Relaxed structures from a DFT study of interstitial C at the Σ5 (310)[001] symmetric tilt grain boundary in fluorite NiSi2

They can include metastable forms and reference structures, such as a clean host or a free molecule. Learned potentials proposed many of the starting structures, and made any amorphous part.

A periodic cell (CNi56Si112), relaxed in r2SCAN with the first 26 atoms held:
169
Lattice="5.3861 8.5162 0 -5.3861 8.5162 0 0 0 24.5604" pbc="T T T"
Ni -2.555 5.174 0.981
Ni 2.831 5.174 0.981
Si -3.897 9 1.099
Si 1.489 9.001 1.099
Si -1.43 9.138 1.162
Si 3.956 9.138 1.162
Ni 0.074 2.162 1.95
Ni 0.074 10.678 1.95
Ni -0.148 6.167 22.592
Ni -0.148 14.683 22.592
Si -3.992 10.443 22.722
Si 1.394 10.443 22.722
Si -1.388 10.543 22.737
Si 3.998 10.544 22.737
Si -1.474 4.523 23.595
Si -1.474 13.039 23.595
Si 1.407 4.787 23.678
Ni -2.56 8.873 23.684
Ni 2.826 8.874 23.684
Si 1.407 13.303 23.678
Ni -4.142 7.049 24.383
Si -1.248 7.027 24.362
Ni 1.244 7.049 24.383
Si 4.138 7.027 24.362
Si 0.133 2.947 24.469
Si 0.133 11.463 24.469
Si -3.952 6.644 2.03
Si 1.438 6.648 2.027
Si -1.299 6.663 2.136
Si 4.091 6.659 2.14
Si -1.292 3.987 2.632
Si 1.471 3.992 2.638
Si -1.292 12.503 2.633
Si 1.47 12.508 2.638
Ni -2.606 8.309 3.021
Ni 2.784 8.31 3.022
Ni 0.087 5.718 3.638
Si -3.974 10.008 3.688
Si -1.243 10.014 3.716
Si 1.412 10.009 3.688
Si 4.146 10.014 3.718
Ni 0.087 14.228 3.653
Ni -2.61 11.712 4.505
Ni 2.774 11.712 4.505
Si -3.977 7.409 4.584
Si -1.241 7.424 4.622
Si 1.409 7.407 4.581
Si 4.148 7.427 4.625
Si -1.27 4.871 5.306
Si 1.433 4.868 5.306
Si -1.269 13.379 5.323
Si 1.433 13.378 5.323
Ni 0.105 0.614 5.437
Ni 0.1 9.125 5.429
Si -1.277 2.304 6.209
Si -3.918 10.821 6.22
Si -1.274 10.817 6.211
Si 1.459 10.819 6.215
Ni -2.62 6.545 6.26
Ni 2.765 6.543 6.257
Ni 0.081 4.017 6.972
Ni 0.08 12.514 7
Si -3.953 8.252 7.112
Si -1.256 8.251 7.106
Si 1.427 8.25 7.107
Si 4.123 8.252 7.102
Si -1.263 5.668 7.909
Si 1.415 5.668 7.91
Ni -2.568 9.925 7.948
Ni 2.802 9.925 7.935
Si -1.263 14.18 7.904
Si 1.406 14.188 7.904
Si -1.244 3.148 8.696
Si 1.456 3.151 8.657
Si -1.215 11.638 8.747
Si 1.441 11.644 8.696
Ni 0.057 7.372 8.762
Ni 0.045 15.889 8.759
Ni -2.617 4.792 9.55
Ni 2.79 4.787 9.56
Si 1.425 9.045 9.612
Si -3.974 9.054 9.614
Si -1.283 9.109 9.816
Si 4.096 9.118 9.793
Ni 0.172 2.362 10.279
Si -4.001 6.477 10.445
Si 1.4 6.478 10.447
Si 4.033 6.546 10.429
Si -1.375 6.556 10.421
Ni 0.208 10.83 10.384
Si 1.473 4.009 11.334
Si 1.492 12.532 11.341
Si -1.393 3.743 11.366
Ni -2.797 8.081 11.41
Ni 2.626 8.078 11.423
Si -1.393 12.265 11.384
Si -3.877 10.107 11.941
Ni -1.488 10.059 12.025
Si 1.594 10.078 12.014
Ni 4.059 10.012 12.066
Si -0.116 5.576 12.188
Si -0.098 14.079 12.207
C 0.286 0.942 13.266
Ni -2.815 11.906 13.302
Ni 2.628 11.879 13.31
Si 1.39 7.951 13.427
Si 3.926 7.978 13.38
Si -1.515 8.08 13.377
Si -4.035 7.851 13.463
Ni -0.083 6.38 14.225
Si -1.41 10.381 14.277
Si 4.031 10.399 14.329
Ni -0.075 14.782 14.266
Si 1.276 10.355 14.371
Si -4.067 10.459 14.511
Si -1.454 4.557 14.942
Si 1.291 4.556 14.916
Si -1.461 13.013 14.949
Si 1.315 13.006 14.94
Ni -2.762 8.742 15.304
Ni 2.686 8.739 15.251
Ni -0.071 11.286 15.935
Ni -0.092 2.868 15.991
Si -4.135 7.037 15.982
Si -1.409 7.035 15.974
Si 1.277 7.04 15.97
Si 3.992 7.014 15.975
Ni -2.781 5.341 16.792
Ni 2.614 5.326 16.788
Si -4.14 9.623 16.897
Si -1.388 9.613 16.873
Si 1.279 9.597 16.876
Si 3.998 9.644 16.869
Si -1.443 3.673 17.637
Si 1.282 3.668 17.641
Si -1.428 12.16 17.584
Si 1.28 12.162 17.593
Ni -0.064 7.9 17.705
Ni -0.092 16.436 17.708
Si -1.445 6.214 18.491
Si 1.284 6.203 18.494
Ni -2.757 10.485 18.539
Ni 2.625 10.482 18.542
Si -1.448 14.73 18.492
Si 1.275 14.737 18.49
Ni -0.082 4.516 19.303
Ni -0.081 13.02 19.263
Si -4.115 8.775 19.389
Si -1.411 8.776 19.382
Si 1.277 8.774 19.387
Si 3.965 8.777 19.396
Si -1.399 2.831 20.197
Si 1.268 2.841 20.194
Ni -2.796 7.094 20.204
Ni 2.592 7.088 20.208
Si -1.395 11.347 20.196
Si 1.263 11.355 20.19
Si -1.447 5.373 20.977
Si 1.256 5.364 21.003
Si -1.439 13.88 20.967
Si 1.251 13.877 20.988
Ni -0.039 1.132 21.052
Ni -0.039 9.644 21.051
Ni -2.771 12.219 21.836
Ni 2.608 12.221 21.835
Si -1.414 7.946 21.878
Si 3.974 7.949 21.879
Si -4.076 7.912 22.086
Si 1.309 7.909 22.083

A periodic cell (CNi56Si112), relaxed in r2SCAN with the first 26 atoms held:
169
Lattice="5.3861 8.5162 0 -5.3861 8.5162 0 0 0 24.5604" pbc="T T T"
Ni -2.555 5.174 0.981
Ni 2.831 5.174 0.981
Si -3.897 9 1.099
Si 1.489 9.001 1.099
Si -1.43 9.138 1.162
Si 3.956 9.138 1.162
Ni 0.074 2.162 1.95
Ni 0.074 10.678 1.95
Ni -0.148 6.167 22.592
Ni -0.148 14.683 22.592
Si -3.992 10.443 22.722
Si 1.394 10.443 22.722
Si -1.388 10.543 22.737
Si 3.998 10.544 22.737
Si -1.474 4.523 23.595
Si -1.474 13.039 23.595
Si 1.407 4.787 23.678
Ni -2.56 8.873 23.684
Ni 2.826 8.874 23.684
Si 1.407 13.303 23.678
Ni -4.142 7.049 24.383
Si -1.248 7.027 24.362
Ni 1.244 7.049 24.383
Si 4.138 7.027 24.362
Si 0.133 2.947 24.469
Si 0.133 11.463 24.469
Si -3.947 6.655 2.027
Si 1.437 6.656 2.028
Si -1.306 6.676 2.138
Si 4.078 6.675 2.136
Si -1.288 4.006 2.626
Si 1.462 4.013 2.632
Si -1.286 12.522 2.621
Si 1.46 12.528 2.628
Ni -2.608 8.332 3.017
Ni 2.776 8.331 3.017
Ni 0.083 5.745 3.648
Ni 0.082 14.257 3.638
Si -3.967 10.041 3.683
Si -1.252 10.046 3.709
Si 1.417 10.04 3.681
Si 4.128 10.047 3.709
Ni -2.61 11.757 4.492
Ni 2.764 11.756 4.489
Si -3.996 7.449 4.57
Si 1.399 7.449 4.578
Si -1.24 7.468 4.618
Si 4.151 7.466 4.614
Si -1.287 4.914 5.309
Si 1.438 4.911 5.311
Si -1.275 13.431 5.311
Si 1.427 13.426 5.31
Ni 0.095 0.666 5.42
Ni 0.101 9.182 5.424
Si -1.277 2.366 6.191
Si 1.45 2.367 6.197
Ni -2.643 6.602 6.244
Ni 2.77 6.603 6.25
Si -1.272 10.883 6.196
Si 1.452 10.886 6.208
Ni 0.072 4.069 6.979
Ni 0.076 12.589 6.994
Si -3.963 8.32 7.098
Si -1.287 8.32 7.075
Si 1.444 8.324 7.091
Si 4.115 8.325 7.093
Si -1.267 5.742 7.876
Si 1.392 5.745 7.879
Ni -2.588 10.009 7.903
Ni 2.811 10.016 7.914
Si -1.271 14.257 7.911
Si 1.4 14.265 7.911
Si -1.221 3.206 8.73
Si 1.428 3.201 8.673
Ni 0.04 7.467 8.71
Si -1.262 11.744 8.711
Si 1.456 11.743 8.686
Ni 0.036 15.985 8.759
Ni -2.586 4.88 9.543
Ni 2.734 4.865 9.54
Si -3.968 9.145 9.584
Si 1.379 9.191 9.562
Si -1.26 9.24 9.749
Si 4.074 9.213 9.804
Ni 0.156 11.008 10.338
Ni 0.196 2.404 10.368
Si 1.337 6.548 10.4
Si -3.938 6.583 10.405
Si -1.322 6.631 10.385
Si 3.936 6.66 10.375
Si 1.474 4.101 11.34
Ni -2.669 8.216 11.319
Ni 2.472 8.208 11.331
Si -1.405 3.859 11.37
Si -1.42 12.381 11.426
Si 1.498 12.642 11.362
Ni 3.791 10.206 11.938
Si -3.734 10.206 11.957
Ni -1.294 10.134 12.094
Si 1.319 10.123 12.065
Si -0.123 14.272 12.14
Si -0.11 5.641 12.2
Si 3.822 8.3 13.183
C -0.072 15.797 13.16
Si -3.888 8.147 13.274
Ni -2.821 11.921 13.323
Ni 2.575 11.951 13.335
Si 1.422 7.929 13.412
Si -1.438 8.081 13.35
Ni -0.063 6.408 14.237
Si -1.441 10.376 14.339
Si 3.999 10.432 14.257
Si -4.142 10.372 14.355
Si 1.333 10.356 14.428
Ni -0.073 14.459 14.539
Si -1.428 4.546 14.944
Si 1.277 4.546 14.943
Si -1.503 12.876 15.073
Si 1.35 12.882 15.081
Ni 2.691 8.685 15.247
Ni -2.828 8.687 15.252
Ni -0.072 2.813 15.933
Si -4.11 6.935 16.039
Si 3.966 6.937 16.033
Si -1.428 7 15.977
Si 1.288 6.998 15.995
Ni -0.072 11.138 16.013
Si 4.01 9.596 16.845
Ni -2.707 5.258 16.852
Ni 2.565 5.256 16.853
Si -1.434 9.508 16.88
Si 1.29 9.494 16.913
Si -4.148 9.58 16.883
Si -1.398 3.59 17.648
Si -1.429 12.103 17.621
Si 1.289 12.1 17.622
Si 1.258 3.587 17.651
Ni -0.088 7.82 17.722
Ni -0.083 16.399 17.74
Si -1.426 6.146 18.542
Si 1.262 6.145 18.538
Ni -2.763 10.428 18.547
Ni 2.645 10.427 18.545
Si -1.457 14.694 18.502
Si 1.297 14.694 18.498
Ni -0.075 4.433 19.339
Ni -0.073 12.992 19.272
Si -4.12 8.738 19.412
Si -1.41 8.733 19.394
Si 1.266 8.733 19.388
Si 3.978 8.74 19.415
Si -1.407 2.784 20.219
Si 1.284 2.793 20.216
Ni -2.792 7.064 20.219
Ni 2.586 7.064 20.217
Si -1.4 11.321 20.193
Si 1.277 11.328 20.191
Si -1.441 5.34 20.988
Si 1.255 5.336 21.014
Ni -0.037 9.63 21.05
Si -1.43 13.863 20.969
Si 1.246 13.857 20.996
Ni -0.036 1.105 21.076
Ni -2.761 12.209 21.841
Ni 2.605 12.209 21.843
Si -1.414 7.941 21.884
Si 3.966 7.934 21.887
Si -4.071 7.898 22.089
Si 1.311 7.904 22.089

A periodic cell (CNi56Si112), relaxed in r2SCAN with the first 26 atoms held:
169
Lattice="5.3861 8.5162 0 -5.3861 8.5162 0 0 0 24.5604" pbc="T T T"
Ni -2.555 5.174 0.981
Ni 2.831 5.174 0.981
Si -3.897 9 1.099
Si 1.489 9.001 1.099
Si -1.43 9.138 1.162
Si 3.956 9.138 1.162
Ni 0.074 2.162 1.95
Ni 0.074 10.678 1.95
Ni -0.148 6.167 22.592
Ni -0.148 14.683 22.592
Si -3.992 10.443 22.722
Si 1.394 10.443 22.722
Si -1.388 10.543 22.737
Si 3.998 10.544 22.737
Si -1.474 4.523 23.595
Si -1.474 13.039 23.595
Si 1.407 4.787 23.678
Ni -2.56 8.873 23.684
Ni 2.826 8.874 23.684
Si 1.407 13.303 23.678
Ni -4.142 7.049 24.383
Si -1.248 7.027 24.362
Ni 1.244 7.049 24.383
Si 4.138 7.027 24.362
Si 0.133 2.947 24.469
Si 0.133 11.463 24.469
Si -3.953 6.64 2.024
Si 1.435 6.64 2.026
Si -1.291 6.653 2.134
Si 4.095 6.653 2.135
Si -1.296 3.979 2.626
Si 1.473 3.985 2.631
Si -1.294 12.497 2.626
Si 1.473 12.499 2.632
Ni -2.606 8.296 3.015
Ni 2.783 8.298 3.018
Ni 0.088 5.698 3.642
Ni 0.092 14.214 3.643
Si -3.972 9.993 3.681
Si -1.244 9.996 3.71
Si 1.408 9.99 3.683
Si 4.148 9.995 3.712
Ni -2.61 11.697 4.49
Ni 2.774 11.691 4.495
Si -3.968 7.383 4.577
Si -1.247 7.402 4.616
Si 1.409 7.39 4.573
Si 4.148 7.406 4.614
Si -1.267 4.841 5.305
Si 1.432 4.839 5.306
Si -1.265 13.358 5.304
Si 1.435 13.357 5.311
Ni 0.111 0.579 5.424
Ni 0.091 9.095 5.421
Si -1.276 2.267 6.189
Ni 2.768 6.517 6.239
Si -3.919 10.79 6.194
Si -1.277 10.792 6.193
Si 1.455 10.786 6.194
Ni -2.614 6.512 6.254
Ni 0.083 3.969 6.976
Ni 0.082 12.492 6.979
Si -3.953 8.215 7.103
Si -1.255 8.215 7.106
Si 1.416 8.207 7.096
Si 4.134 8.21 7.093
Si -1.26 5.629 7.902
Si 1.41 5.639 7.879
Ni -2.574 9.897 7.915
Ni 2.794 9.874 7.892
Si -1.266 14.146 7.886
Si 1.411 14.153 7.9
Si -1.281 3.105 8.657
Si 1.428 3.079 8.668
Si -1.224 11.605 8.706
Si 1.461 11.617 8.651
Ni 0.054 7.321 8.771
Ni 0.058 15.838 8.757
Ni 2.774 4.748 9.523
Ni -2.611 4.766 9.546
Si -3.965 9.032 9.583
Si 1.455 8.985 9.609
Si 4.051 9.003 9.78
Si -1.283 9.072 9.793
Ni 0.063 2.253 10.243
Ni 0.215 10.79 10.28
Si 4.042 6.469 10.42
Si -1.4 6.55 10.429
Si -3.986 6.439 10.461
Si 1.377 6.391 10.451
Si 1.37 3.917 11.168
Si -1.33 12.191 11.297
Si 1.478 12.417 11.31
Si -1.419 3.666 11.357
Ni 2.612 7.982 11.43
Ni -2.809 8.136 11.378
Si -4.215 9.943 12.032
Ni -1.105 9.891 12.089
Si 1.327 9.855 12.081
Ni 4.076 9.937 12.086
Si -0.214 5.531 12.193
Si -0.052 14.042 12.204
Ni -2.854 11.654 12.894
Si 1.928 6.58 13.284
Ni 2.61 11.909 13.263
Si -3.905 7.947 13.447
Si -1.445 8.031 13.387
Si 3.917 8.042 13.423
C 2.533 4.865 13.889
Ni 0.047 14.926 14.237
Ni -0.167 6.324 14.257
Si -1.46 10.407 14.258
Si 3.943 10.392 14.302
Si -4.041 10.384 14.376
Si 1.315 10.391 14.385
Si -1.474 4.517 14.918
Si 1.335 13.061 14.885
Si -1.374 13.276 15.021
Si 1.166 4.663 15.153
Ni -2.757 8.767 15.311
Ni 2.632 8.752 15.325
Ni -0.035 2.809 15.906
Ni -0.129 11.415 15.855
Si -4.086 7.059 16.016
Si -1.43 7.064 15.974
Si 1.226 7.089 15.981
Si 4.007 7.077 15.997
Ni -2.757 5.317 16.785
Si -1.393 9.68 16.844
Ni 2.609 5.398 16.9
Si -4.124 9.623 16.903
Si 1.223 9.646 16.858
Si 4.009 9.64 16.863
Si -1.411 3.656 17.583
Si 1.3 3.658 17.627
Si -1.438 12.196 17.606
Si 1.254 12.185 17.574
Ni -0.112 7.945 17.705
Ni -0.068 16.435 17.729
Si -1.448 6.222 18.488
Si 1.266 6.276 18.534
Si 3.944 6.255 18.549
Ni -2.746 10.5 18.548
Ni 2.62 10.502 18.512
Si 1.29 14.722 18.49
Ni -0.073 4.519 19.269
Ni -0.078 13.029 19.279
Si -4.099 8.79 19.394
Si -1.427 8.79 19.396
Si 1.268 8.794 19.38
Si 3.961 8.793 19.392
Si -1.403 2.844 20.183
Si 1.273 2.854 20.196
Ni -2.796 7.091 20.21
Si -1.396 11.359 20.202
Si 1.27 11.364 20.185
Ni 2.581 7.127 20.251
Ni -0.039 1.146 21.045
Si -1.442 5.368 20.969
Si 1.254 5.372 20.997
Si -1.447 13.895 20.973
Si 1.257 13.878 20.998
Ni -0.039 9.656 21.051
Ni -2.773 12.227 21.843
Ni 2.615 12.218 21.838
Si -1.409 7.951 21.878
Si 3.98 7.963 21.891
Si -4.078 7.912 22.081
Si 1.305 7.922 22.099

A periodic cell (CNi56Si112), relaxed in r2SCAN with the first 26 atoms held:
169
Lattice="5.3861 8.5162 0 -5.3861 8.5162 0 0 0 24.5604" pbc="T T T"
Ni -2.555 5.174 0.981
Ni 2.831 5.174 0.981
Si -3.897 9 1.099
Si 1.489 9.001 1.099
Si -1.43 9.138 1.162
Si 3.956 9.138 1.162
Ni 0.074 2.162 1.95
Ni 0.074 10.678 1.95
Ni -0.148 6.167 22.592
Ni -0.148 14.683 22.592
Si -3.992 10.443 22.722
Si 1.394 10.443 22.722
Si -1.388 10.543 22.737
Si 3.998 10.544 22.737
Si -1.474 4.523 23.595
Si -1.474 13.039 23.595
Si 1.407 4.787 23.678
Ni -2.56 8.873 23.684
Ni 2.826 8.874 23.684
Si 1.407 13.303 23.678
Ni -4.142 7.049 24.383
Si -1.248 7.027 24.362
Ni 1.244 7.049 24.383
Si 4.138 7.027 24.362
Si 0.133 2.947 24.469
Si 0.133 11.463 24.469
Si -3.95 6.639 2.026
Si 1.438 6.643 2.023
Si -1.289 6.652 2.132
Si 4.097 6.651 2.133
Si -1.29 3.982 2.622
Si 1.477 3.985 2.626
Si -1.291 12.497 2.621
Si 1.475 12.502 2.629
Ni -2.601 8.302 3.012
Ni 2.786 8.297 3.012
Ni 0.097 5.701 3.635
Ni 0.089 14.215 3.644
Si -3.972 9.994 3.678
Si -1.232 9.993 3.71
Si 1.421 9.995 3.677
Si 4.146 9.997 3.708
Ni -2.602 11.695 4.484
Ni 2.782 11.699 4.485
Si -3.973 7.392 4.564
Si -1.228 7.412 4.602
Si 1.425 7.385 4.573
Si 4.146 7.406 4.613
Si -1.256 4.843 5.294
Si 1.447 4.845 5.296
Si -1.262 13.358 5.307
Si 1.439 13.356 5.303
Ni 0.099 0.584 5.418
Ni 0.123 9.096 5.416
Si -1.27 2.28 6.183
Ni -2.607 6.521 6.216
Ni 2.776 6.518 6.248
Si -3.914 10.787 6.18
Si -1.26 10.788 6.176
Si 1.475 10.792 6.192
Ni 0.102 3.978 6.96
Ni 0.091 12.484 6.976
Si -3.951 8.207 7.077
Si -1.234 8.205 7.081
Si 1.441 8.222 7.107
Si 4.136 8.219 7.099
Si -1.242 5.644 7.856
Si 1.424 5.641 7.895
Ni -2.562 9.875 7.87
Ni 2.816 9.903 7.908
Si -1.249 14.147 7.89
Si 1.421 14.163 7.859
Si 1.492 3.099 8.621
Si -1.215 3.099 8.668
Si -1.25 11.61 8.672
Si 1.442 11.605 8.671
Ni 0.068 15.837 8.747
Ni 0.067 7.326 8.759
Ni -2.587 4.774 9.469
Ni 2.797 4.756 9.53
Si -3.92 9.002 9.561
Si 1.444 9.031 9.612
Si -1.304 9.036 9.764
Si 4.117 9.045 9.755
Ni 0.232 2.287 10.236
Ni 0.106 10.777 10.268
Si -3.975 6.417 10.43
Si 1.408 6.423 10.444
Si -1.362 6.501 10.421
Si 4.035 6.505 10.434
Si -1.316 3.677 11.206
Si 1.461 12.433 11.162
Si 1.485 3.949 11.278
Ni -2.782 8.073 11.394
Ni 2.601 8.069 11.37
Si -1.373 12.222 11.364
Ni 4.314 9.798 11.984
Si -4.048 9.953 12.03
Ni -1.26 9.943 12.1
Si 1.123 9.879 12.143
Si -0.107 5.514 12.188
Si -0.059 14.028 12.198
Ni 2.667 11.478 12.731
Ni -2.811 11.848 13.227
Si 1.452 7.845 13.432
Si -3.946 7.859 13.431
Si -1.449 8 13.381
Si 3.906 7.956 13.352
Ni -0.052 6.301 14.244
Si 4.105 10.259 14.17
Ni -0.1 14.871 14.247
Si -1.402 10.397 14.296
Si -4.041 10.355 14.392
C 2.495 12.389 14.414
Si 1.582 10.693 14.524
Si 1.312 4.502 14.887
Si -1.492 13.042 14.896
Si -1.384 4.562 15.18
Si 1.116 13.213 15.239
Ni -2.759 8.714 15.287
Ni 2.622 8.789 15.268
Ni -0.052 2.777 15.909
Ni -0.12 11.34 15.942
Si -1.406 7.026 15.977
Si -4.141 7.067 16.027
Si 1.263 7.066 15.973
Si 3.954 7.066 15.966
Ni 2.607 5.332 16.763
Si -4.128 9.608 16.897
Si -1.401 9.636 16.853
Si 1.246 9.634 16.875
Si 3.984 9.638 16.857
Ni -2.781 5.422 16.96
Si -1.424 3.66 17.604
Si 1.282 3.652 17.598
Si -1.451 12.179 17.619
Si 1.255 12.193 17.645
Ni -0.085 7.923 17.701
Ni -0.106 16.435 17.724
Si 1.276 6.218 18.472
Si 3.923 6.213 18.483
Ni -2.762 10.485 18.545
Ni 2.621 10.508 18.532
Si -1.435 6.263 18.574
Si 1.255 14.778 18.584
Ni -0.071 4.508 19.273
Ni -0.101 13.034 19.298
Si -4.121 8.783 19.395
Si -1.418 8.785 19.395
Si 1.274 8.792 19.375
Si 3.951 8.795 19.39
Si -1.402 2.839 20.196
Si 1.267 2.845 20.196
Ni 2.579 7.097 20.197
Si -1.407 11.351 20.203
Si 1.264 11.367 20.195
Ni -2.801 7.13 20.27
Si -1.443 5.373 20.975
Si 1.254 5.363 20.995
Ni -0.034 9.654 21.048
Si -1.457 13.893 20.978
Si 1.25 13.886 21.008
Ni -0.048 1.138 21.051
Ni -2.777 12.221 21.845
Ni 2.612 12.225 21.837
Si 3.971 7.948 21.874
Si -1.402 7.963 21.899
Si -4.083 7.921 22.106
Si 1.307 7.912 22.081

A periodic cell (CNi56Si112), relaxed in r2SCAN with the first 26 atoms held:
169
Lattice="5.3861 8.5162 0 -5.3861 8.5162 0 0 0 24.5604" pbc="T T T"
Ni -2.555 5.174 0.981
Ni 2.831 5.174 0.981
Si -3.897 9 1.099
Si 1.489 9.001 1.099
Si -1.43 9.138 1.162
Si 3.956 9.138 1.162
Ni 0.074 2.162 1.95
Ni 0.074 10.678 1.95
Ni -0.148 6.167 22.592
Ni -0.148 14.683 22.592
Si -3.992 10.443 22.722
Si 1.394 10.443 22.722
Si -1.388 10.543 22.737
Si 3.998 10.544 22.737
Si -1.474 4.523 23.595
Si -1.474 13.039 23.595
Si 1.407 4.787 23.678
Ni -2.56 8.873 23.684
Ni 2.826 8.874 23.684
Si 1.407 13.303 23.678
Ni -4.142 7.049 24.383
Si -1.248 7.027 24.362
Ni 1.244 7.049 24.383
Si 4.138 7.027 24.362
Si 0.133 2.947 24.469
Si 0.133 11.463 24.469
Si -3.961 6.644 2.025
Si 1.426 6.645 2.031
Si -1.307 6.665 2.139
Si 4.073 6.67 2.137
Si -1.298 3.991 2.624
Si 1.458 4 2.637
Si -1.3 12.504 2.624
Si 1.462 12.516 2.633
Ni -2.62 8.315 3.012
Ni 2.769 8.318 3.022
Ni 0.065 14.234 3.635
Ni 0.068 5.721 3.656
Si -3.986 10.008 3.698
Si -1.259 10.022 3.701
Si 1.404 10.018 3.689
Si 4.132 10.022 3.716
Ni -2.621 11.72 4.492
Ni 2.77 11.732 4.492
Si -4.007 7.419 4.565
Si -1.267 7.438 4.62
Si 1.387 7.42 4.579
Si 4.125 7.431 4.625
Si -1.291 4.884 5.329
Si 1.421 4.865 5.312
Si -1.292 13.397 5.304
Si 1.415 13.393 5.301
Ni 0.082 0.609 5.447
Ni 0.074 9.143 5.419
Si -1.29 2.317 6.197
Si 1.445 2.315 6.206
Ni -2.676 6.572 6.244
Si -1.295 10.834 6.2
Si 1.439 10.842 6.192
Ni 2.733 6.557 6.258
Ni 0.082 4.008 6.995
Ni 0.068 12.541 6.967
Si -3.988 8.272 7.145
Si -1.314 8.28 7.076
Si 1.385 8.263 7.098
Si 4.1 8.258 7.119
Si -1.294 5.677 7.86
Si 1.373 5.695 7.915
Ni 2.769 9.948 7.894
Ni -2.606 9.967 7.932
Si -1.283 14.191 7.881
Si 1.381 14.218 7.922
Si -1.263 3.144 8.701
Si 1.419 3.155 8.727
Ni -0.041 7.396 8.73
Si -1.256 11.69 8.682
Si 1.436 11.684 8.671
Ni 0.01 15.903 8.826
Ni -2.6 4.804 9.49
Si 1.327 9.104 9.542
Ni 2.777 4.838 9.58
Si -3.971 9.104 9.627
Si -1.347 9.137 9.827
Si 3.995 9.15 9.757
Ni 0.109 2.337 10.341
Ni 0.151 10.915 10.306
Si 1.286 6.455 10.386
Si -1.445 6.579 10.421
Si 3.953 6.622 10.401
Si -4.038 6.418 10.498
Si -1.502 3.795 11.334
Ni 2.384 8.156 11.321
Si -1.434 12.16 11.296
Si 1.463 3.909 11.371
Ni -2.883 8.124 11.432
Si 1.322 12.706 11.361
Si 1.37 10.1 12.015
Ni 3.912 10.065 12.028
Ni -1.184 9.943 12.088
Si -0.142 5.557 12.168
C 3.673 6.895 12.199
Si -4.583 9.712 12.186
Si -1.172 13.813 12.843
Ni 2.522 11.913 13.232
Si 1.351 7.972 13.401
Si -1.488 8.052 13.371
Si 4.273 8.141 13.387
Ni -2.662 12.086 13.383
Si -3.94 7.719 13.479
Ni -0.074 6.368 14.216
Si -1.43 10.393 14.294
Si -3.989 10.469 14.328
Si 3.944 10.483 14.274
Si 1.302 10.371 14.387
Ni 0.065 14.737 14.471
Si -1.435 4.545 14.917
Si 1.303 4.553 14.947
Si 1.382 12.977 14.98
Si -1.385 13.015 15.139
Ni 2.697 8.695 15.192
Ni -2.763 8.74 15.279
Ni -0.062 2.805 15.896
Si -1.389 7.033 15.97
Si 1.296 7.018 15.96
Si 4.013 7.021 16.021
Ni -0.044 11.267 15.96
Si -4.053 7.048 16.102
Ni -2.709 5.3 16.818
Ni 2.621 5.314 16.822
Si 4.009 9.616 16.833
Si -4.131 9.616 16.869
Si -1.387 9.598 16.867
Si 1.307 9.563 16.873
Si -1.386 3.628 17.609
Si 1.28 3.633 17.605
Si -1.409 12.136 17.635
Si 1.31 12.151 17.617
Ni -0.054 7.885 17.695
Ni -0.081 16.442 17.749
Si -1.409 6.195 18.51
Si 1.289 6.196 18.511
Ni -2.752 10.468 18.538
Ni 2.655 10.463 18.526
Si -1.439 14.731 18.515
Si 1.302 14.718 18.499
Ni -0.055 4.48 19.294
Ni -0.064 13.018 19.277
Si -4.105 8.78 19.407
Si -1.401 8.764 19.378
Si 1.284 8.767 19.381
Si 3.977 8.774 19.416
Si -1.388 2.817 20.197
Si 1.285 2.822 20.201
Ni -2.784 7.086 20.203
Ni 2.592 7.087 20.219
Si -1.391 11.343 20.201
Si 1.284 11.346 20.18
Si -1.431 5.358 20.969
Si 1.26 5.355 21.004
Ni -0.032 9.644 21.043
Si -1.433 13.876 20.971
Si 1.26 13.874 21
Ni -0.033 1.128 21.072
Ni -2.765 12.217 21.841
Ni 2.617 12.215 21.831
Si -1.407 7.95 21.879
Si 3.975 7.947 21.886
Si -4.069 7.906 22.084
Si 1.311 7.909 22.088
